Relaxed surfaces of Ni2Te3O8 (C2/c)

Miller indices refer to the conventional cell with roughly a = 12.4 Å, b = 5.2 Å, c = 11.4 Å, beta = 98.5°. A slab's termination, or an adsorbate's site, needn't be the most stable one. Unless it was free, the lattice is the bulk crystal's, which may come from another functional.

A (110) slab (16 Ni, 64 O and 24 Te atoms), relaxed in r2SCAN:
104
Lattice="11.4711 0 0 1.8484 13.3307 0 0 0 24.2814" pbc="T T F"
O 8.6 0.79 7.119
O 9.524 7.455 7.119
Ni 10.176 0.319 8.021
Ni 11.101 6.984 8.021
Te 7.094 1.213 8.121
Te 8.019 7.879 8.121
O 2.39 1.538 8.402
O 7.32 6.159 8.432
O 3.314 8.203 8.402
O 8.244 12.825 8.432
O 1.445 6.272 8.484
O 2.369 12.937 8.484
Te 3.811 2.914 8.873
Te 4.735 9.579 8.873
O 10.504 1.862 9.141
O 10.45 5.507 9.106
O 11.428 8.528 9.141
O 11.374 12.173 9.106
Ni 5.611 6.206 9.548
Ni 6.536 12.871 9.548
O 4.882 1.536 9.587
O 5.399 4.153 9.556
Te 11.979 4.48 9.571
O 5.806 8.201 9.587
O 6.323 10.818 9.556
Te 12.903 11.145 9.571
Te 1.405 0.686 9.812
Te 2.33 7.351 9.812
O 7.909 1.047 9.876
O 8.833 7.712 9.876
O 8.419 3.656 10.006
Ni 8.695 5.614 10.045
O 9.343 10.321 10.006
Ni 9.619 12.279 10.045
O 3.735 6.153 10.243
O 4.659 12.818 10.243
O 2.772 3.37 10.375
O 3.697 10.035 10.375
Te 9.489 2.265 10.669
Te 10.413 8.93 10.669
O 1.116 5.595 11.01
O 2.04 12.26 11.01
O 11.049 3.557 11.069
O 6.825 5.585 11.072
O 11.973 10.223 11.069
O 7.749 12.251 11.072
Te 6.251 3.716 11.261
Te 7.175 10.381 11.261
Ni 3.01 4.887 11.686
Ni 3.934 11.553 11.686
O 9.48 5.689 11.929
O 10.404 12.354 11.929
O 4.764 4.17 12.353
O 5.688 10.836 12.353
Ni 11.234 4.972 12.595
Ni 12.158 11.637 12.595
Te 7.993 6.143 13.021
Te 8.917 12.809 13.021
O 7.419 4.274 13.209
O 3.195 6.302 13.212
O 8.343 10.939 13.209
O 4.119 12.967 13.212
O 1.657 4.264 13.271
O 2.581 10.93 13.271
Te 3.831 0.929 13.613
Te 4.755 7.594 13.613
O 11.471 6.489 13.906
O 12.396 13.154 13.906
O 10.509 3.706 14.038
O 11.433 10.371 14.038
Ni 5.549 4.245 14.236
Ni 6.473 10.911 14.236
O 5.825 6.203 14.275
O 6.749 12.869 14.275
O 5.41 2.147 14.406
O 6.335 8.812 14.406
Te 0.443 2.508 14.469
Te 1.367 9.173 14.469
O 8.437 1.658 14.694
Ni 8.632 3.653 14.733
Te 2.265 5.379 14.71
O 8.845 5.706 14.725
O 9.361 8.323 14.694
Ni 9.556 10.318 14.733
Te 3.189 12.044 14.71
O 9.769 12.372 14.725
O 2.815 1.331 15.141
O 3.74 7.997 15.141
O 3.794 4.352 15.176
O 4.718 11.017 15.176
Te 9.508 0.28 15.408
Te 10.433 6.945 15.408
O 1.328 3.587 15.798
O 6.924 3.7 15.849
O 2.252 10.252 15.798
O 7.848 10.365 15.849
O 10.929 1.656 15.879
O 11.854 8.321 15.879
Te 6.225 1.981 16.161
Te 7.149 8.646 16.161
Ni 3.143 2.875 16.26
Ni 4.067 9.54 16.26
O 4.72 2.404 17.162
O 5.644 9.069 17.162

A (110) slab with CO added as an adsorbate (1 C, 16 Ni, 65 O and 24 Te atoms), relaxed in r2SCAN with the first 66 atoms held:
106
Lattice="11.4711 0 0 1.8484 13.3307 0 0 0 24.2814" pbc="T T F"
O 8.6 0.79 5.869
O 9.524 7.455 5.869
Ni 10.176 0.319 6.771
Ni 11.101 6.984 6.771
Te 7.094 1.213 6.871
Te 8.019 7.879 6.871
O 2.39 1.538 7.152
O 7.32 6.159 7.182
O 1.445 6.272 7.234
O 3.314 8.203 7.152
O 8.244 12.825 7.182
O 2.369 12.937 7.234
Te 3.811 2.914 7.623
Te 4.735 9.579 7.623
O 10.504 1.862 7.891
O 10.45 5.507 7.856
O 11.428 8.528 7.891
O 11.374 12.173 7.856
O 4.882 1.536 8.337
O 5.399 4.153 8.306
Te 11.979 4.48 8.321
Ni 5.611 6.206 8.298
O 5.806 8.201 8.337
O 6.323 10.818 8.306
Te 12.903 11.145 8.321
Ni 6.536 12.871 8.298
Te 1.405 0.686 8.562
O 7.909 1.047 8.626
Te 2.33 7.351 8.562
O 8.833 7.712 8.626
O 8.419 3.656 8.756
Ni 8.695 5.614 8.795
O 9.343 10.321 8.756
Ni 9.619 12.279 8.795
O 3.735 6.153 8.993
O 4.659 12.818 8.993
O 2.772 3.37 9.125
O 3.697 10.035 9.125
Te 9.489 2.265 9.419
Te 10.413 8.93 9.419
O 11.049 3.557 9.819
O 1.116 5.595 9.76
O 6.825 5.585 9.822
O 11.973 10.223 9.819
O 2.04 12.26 9.76
O 7.749 12.251 9.822
Te 6.251 3.716 10.011
Te 7.175 10.381 10.011
Ni 3.01 4.887 10.436
Ni 3.934 11.553 10.436
O 9.48 5.689 10.679
O 10.404 12.354 10.679
O 4.764 4.17 11.103
O 5.688 10.836 11.103
Ni 11.234 4.972 11.345
Ni 12.158 11.637 11.345
Te 7.993 6.143 11.771
Te 8.917 12.809 11.771
O 1.657 4.264 12.021
O 7.419 4.274 11.959
O 3.195 6.302 11.962
O 2.581 10.93 12.021
O 8.343 10.939 11.959
O 4.119 12.967 11.962
Te 3.831 0.929 12.363
Te 4.755 7.594 12.363
O 11.493 6.47 12.654
O 11.42 10.354 12.745
O 12.403 13.144 12.666
O 10.51 3.701 12.788
Ni 5.551 4.247 12.988
O 5.818 6.207 13.05
Ni 6.473 10.895 12.988
O 6.743 12.863 13.029
O 6.372 8.8 13.097
O 5.416 2.144 13.155
Te 0.444 2.503 13.221
Te 1.37 9.177 13.184
O 8.44 1.653 13.442
O 9.39 8.309 13.382
Ni 8.634 3.65 13.48
Te 2.265 5.376 13.459
O 8.852 5.704 13.47
Ni 9.563 10.309 13.465
Te 3.198 12.025 13.468
O 9.772 12.368 13.474
O 2.818 1.335 13.892
O 3.795 4.347 13.924
O 3.763 8.086 13.88
O 4.718 10.978 13.933
Te 10.448 6.945 14.144
Te 9.508 0.275 14.161
O 1.328 3.587 14.548
O 2.194 10.281 14.514
O 10.931 1.653 14.632
O 6.929 3.698 14.6
O 11.861 8.32 14.604
O 7.865 10.317 14.592
Te 7.205 8.567 14.835
Te 6.23 1.979 14.909
Ni 3.147 2.875 15.01
Ni 4.037 9.568 15.153
O 4.723 2.4 15.912
O 5.708 8.893 15.87
C 3.967 10.578 16.789
O 4.122 11.141 17.753

A (110) slab with CO added as an adsorbate (1 C, 16 Ni, 65 O and 24 Te atoms, net moment 2 μB), relaxed in r2SCAN with the first 66 atoms held:
106
Lattice="11.4711 0 0 1.8484 13.3307 0 0 0 24.2814" pbc="T T F"
O 8.6 0.79 5.869
O 9.524 7.455 5.869
Ni 10.176 0.319 6.771
Ni 11.101 6.984 6.771
Te 7.094 1.213 6.871
Te 8.019 7.879 6.871
O 2.39 1.538 7.152
O 7.32 6.159 7.182
O 1.445 6.272 7.234
O 3.314 8.203 7.152
O 8.244 12.825 7.182
O 2.369 12.937 7.234
Te 3.811 2.914 7.623
Te 4.735 9.579 7.623
O 10.504 1.862 7.891
O 10.45 5.507 7.856
O 11.428 8.528 7.891
O 11.374 12.173 7.856
O 4.882 1.536 8.337
O 5.399 4.153 8.306
Te 11.979 4.48 8.321
Ni 5.611 6.206 8.298
O 5.806 8.201 8.337
O 6.323 10.818 8.306
Te 12.903 11.145 8.321
Ni 6.536 12.871 8.298
Te 1.405 0.686 8.562
O 7.909 1.047 8.626
Te 2.33 7.351 8.562
O 8.833 7.712 8.626
O 8.419 3.656 8.756
Ni 8.695 5.614 8.795
O 9.343 10.321 8.756
Ni 9.619 12.279 8.795
O 3.735 6.153 8.993
O 4.659 12.818 8.993
O 2.772 3.37 9.125
O 3.697 10.035 9.125
Te 9.489 2.265 9.419
Te 10.413 8.93 9.419
O 11.049 3.557 9.819
O 1.116 5.595 9.76
O 6.825 5.585 9.822
O 11.973 10.223 9.819
O 2.04 12.26 9.76
O 7.749 12.251 9.822
Te 6.251 3.716 10.011
Te 7.175 10.381 10.011
Ni 3.01 4.887 10.436
Ni 3.934 11.553 10.436
O 9.48 5.689 10.679
O 10.404 12.354 10.679
O 4.764 4.17 11.103
O 5.688 10.836 11.103
Ni 11.234 4.972 11.345
Ni 12.158 11.637 11.345
Te 7.993 6.143 11.771
Te 8.917 12.809 11.771
O 1.657 4.264 12.021
O 7.419 4.274 11.959
O 3.195 6.302 11.962
O 2.581 10.93 12.021
O 8.343 10.939 11.959
O 4.119 12.967 11.962
Te 3.831 0.929 12.363
Te 4.755 7.594 12.363
O 11.463 6.512 12.636
O 12.411 13.14 12.666
O 10.515 3.714 12.796
O 11.452 10.344 12.784
Ni 5.554 4.251 12.986
O 5.844 6.206 13.022
Ni 6.462 10.905 12.986
O 6.736 12.865 13.033
O 6.362 8.822 13.136
O 5.411 2.146 13.154
Te 0.45 2.514 13.22
Te 1.401 9.151 13.2
O 8.447 1.655 13.431
Ni 8.637 3.654 13.481
Te 2.273 5.389 13.456
O 8.852 5.712 13.477
O 9.358 8.334 13.512
Ni 9.571 10.323 13.48
Te 3.192 12.044 13.46
O 9.784 12.369 13.465
O 2.816 1.338 13.889
O 3.798 4.358 13.928
O 3.751 8.006 13.87
O 4.687 10.952 13.939
Te 9.515 0.283 14.159
Te 10.447 6.939 14.162
O 2.237 10.291 14.538
O 10.933 1.656 14.628
O 1.331 3.586 14.553
O 6.932 3.696 14.598
O 11.902 8.301 14.623
O 7.863 10.403 14.584
Te 6.227 1.98 14.908
Te 7.122 8.708 14.904
Ni 3.147 2.88 15.009
Ni 3.957 9.692 15.212
O 4.725 2.407 15.911
O 5.637 9.235 15.899
C 3.231 8.974 16.687
O 2.805 8.514 17.629

A (110) slab (16 Ni, 64 O and 24 Te atoms), relaxed in HSE06+D4 with the first 66 atoms held:
104
Lattice="11.4711 0 0 1.8484 13.3307 0 0 0 24.2814" pbc="T T F"
O 8.6 0.79 5.869
O 9.524 7.455 5.869
Ni 10.176 0.319 6.771
Ni 11.101 6.984 6.771
Te 7.094 1.213 6.871
Te 8.019 7.879 6.871
O 2.39 1.538 7.152
O 7.32 6.159 7.182
O 1.445 6.272 7.234
O 3.314 8.203 7.152
O 8.244 12.825 7.182
O 2.369 12.937 7.234
Te 3.811 2.914 7.623
Te 4.735 9.579 7.623
O 10.504 1.862 7.891
O 10.45 5.507 7.856
O 11.428 8.528 7.891
O 11.374 12.173 7.856
O 4.882 1.536 8.337
O 5.399 4.153 8.306
Te 11.979 4.48 8.321
Ni 5.611 6.206 8.298
O 5.806 8.201 8.337
O 6.323 10.818 8.306
Te 12.903 11.145 8.321
Ni 6.536 12.871 8.298
Te 1.405 0.686 8.562
O 7.909 1.047 8.626
Te 2.33 7.351 8.562
O 8.833 7.712 8.626
O 8.419 3.656 8.756
Ni 8.695 5.614 8.795
O 9.343 10.321 8.756
Ni 9.619 12.279 8.795
O 3.735 6.153 8.993
O 4.659 12.818 8.993
O 2.772 3.37 9.125
O 3.697 10.035 9.125
Te 9.489 2.265 9.419
Te 10.413 8.93 9.419
O 11.049 3.557 9.819
O 1.116 5.595 9.76
O 6.825 5.585 9.822
O 11.973 10.223 9.819
O 2.04 12.26 9.76
O 7.749 12.251 9.822
Te 6.251 3.716 10.011
Te 7.175 10.381 10.011
Ni 3.01 4.887 10.436
Ni 3.934 11.553 10.436
O 9.48 5.689 10.679
O 10.404 12.354 10.679
O 4.764 4.17 11.103
O 5.688 10.836 11.103
Ni 11.234 4.972 11.345
Ni 12.158 11.637 11.345
Te 7.993 6.143 11.771
Te 8.917 12.809 11.771
O 1.657 4.264 12.021
O 7.419 4.274 11.959
O 3.195 6.302 11.962
O 2.581 10.93 12.021
O 8.343 10.939 11.959
O 4.119 12.967 11.962
Te 3.831 0.929 12.363
Te 4.755 7.594 12.363
O 11.476 6.503 12.638
O 12.4 13.169 12.638
O 10.518 3.691 12.779
O 11.442 10.357 12.779
Ni 5.535 4.265 12.989
O 5.83 6.225 13.017
Ni 6.46 10.931 12.989
O 6.755 12.891 13.017
O 5.394 2.143 13.144
O 6.318 8.808 13.144
Te 0.445 2.514 13.212
Te 1.369 9.18 13.212
O 8.44 1.644 13.405
Te 2.259 5.385 13.433
O 8.858 5.713 13.449
O 9.364 8.309 13.405
Te 3.183 12.051 13.433
O 9.783 12.379 13.449
Ni 8.636 3.645 13.466
Ni 9.56 10.31 13.466
O 2.812 1.33 13.867
O 3.776 4.384 13.928
O 3.736 7.996 13.867
O 4.7 11.049 13.928
Te 9.512 0.288 14.12
Te 10.436 6.953 14.12
O 1.32 3.588 14.524
O 2.244 10.253 14.524
O 10.923 1.655 14.594
O 6.936 3.667 14.601
O 11.847 8.32 14.594
O 7.86 10.332 14.601
Te 6.22 1.965 14.873
Te 7.145 8.63 14.873
Ni 3.147 2.876 14.986
Ni 4.071 9.542 14.986
O 4.735 2.389 15.881
O 5.659 9.055 15.881
